Relaxed structures: I4/mmm Rb2CaH4(001) on Fd-3m Si(100)

4 cells of Rb2CaH4(001) on 5 of Si(100), with [100] along [01-3]; the film is strained by −3.7% and −3.7% in the plane and +1.4% along its normal. The learned potential PET-MAD placed the film on the substrate, for up to three pairs of terminations. DFT then relaxed up to 6 Å on each side of the interface, with the rest of the substrate held and the rest of the film rigid, and the same atoms of each slab alone.

The strained slab of I4/mmm Rb2CaH4(001) alone (12 Ca, 48 H and 24 Rb atoms), relaxed in r2SCAN+rVV10:
84
Lattice="3.8403 7.6806 0 -7.6806 3.8403 0 0 0 33.6" pbc="T T F"
Rb -3.097 2.894 7.037
H -0.222 3.853 7.022
Rb -6.947 4.82 7.044
H -4.06 5.772 7.026
Rb -1.177 6.75 7.038
H 1.699 7.691 7.019
Rb -5.026 8.654 7.041
H -2.138 9.617 7.028
H -0.881 1.788 9.341
Ca -0.225 3.861 9.347
H -2.302 4.508 9.348
Ca -4.064 5.78 9.343
H 0.438 5.93 9.342
H -5.839 7.036 9.344
Ca 1.697 7.7 9.349
H -0.077 8.956 9.345
Ca -2.144 9.624 9.345
H -4.22 10.272 9.346
H -5.33 4.013 9.366
H -2.799 7.549 9.355
Rb -3.104 2.898 11.587
Rb -6.945 4.818 11.587
Rb -1.184 6.738 11.587
Rb -5.024 8.658 11.587
H -0.222 3.859 11.688
H -4.062 5.779 11.688
H 1.698 7.699 11.688
H -2.142 9.62 11.688
H -3.103 2.898 14.496
H -6.943 4.818 14.496
H -1.182 6.739 14.496
H -5.023 8.659 14.496
Rb -0.224 3.857 14.596
Rb -4.064 5.777 14.596
Rb 1.696 7.697 14.596
Rb -2.144 9.618 14.596
H -1.182 1.941 16.822
Ca -3.104 2.898 16.82
H -5.022 3.861 16.822
Ca -6.944 4.818 16.82
H -2.14 4.816 16.821
H 0.738 5.781 16.822
H -5.98 6.736 16.821
Ca -1.184 6.738 16.82
H -3.102 7.701 16.822
Ca -5.024 8.659 16.82
H -0.22 8.656 16.821
H -4.06 10.576 16.821
Rb -0.224 3.858 19.045
Rb -4.064 5.778 19.045
Rb 1.696 7.698 19.045
Rb -2.144 9.618 19.045
H -3.102 2.899 19.146
H -6.943 4.819 19.146
H -1.182 6.739 19.146
H -5.023 8.659 19.146
H -0.222 3.858 21.954
H -4.063 5.779 21.954
H 1.698 7.699 21.954
H -2.143 9.619 21.954
Rb -3.104 2.897 22.054
Rb -6.945 4.817 22.054
Rb -1.184 6.737 22.054
Rb -5.024 8.658 22.054
H -1.182 1.938 24.251
H -5.022 3.858 24.251
Ca -0.225 3.859 24.269
H -2.146 4.819 24.255
Ca -4.065 5.78 24.269
H 0.739 5.778 24.251
H -5.987 6.739 24.255
H -3.102 7.699 24.251
Ca 1.695 7.7 24.269
H -0.226 8.659 24.255
Ca -2.145 9.62 24.269
H -4.066 10.579 24.255
Rb -3.106 2.893 26.513
Rb -6.946 4.813 26.513
Rb -1.185 6.733 26.513
Rb -5.026 8.653 26.513
H -0.218 3.852 26.581
H -4.059 5.772 26.581
H 1.702 7.693 26.581
H -2.139 9.613 26.581
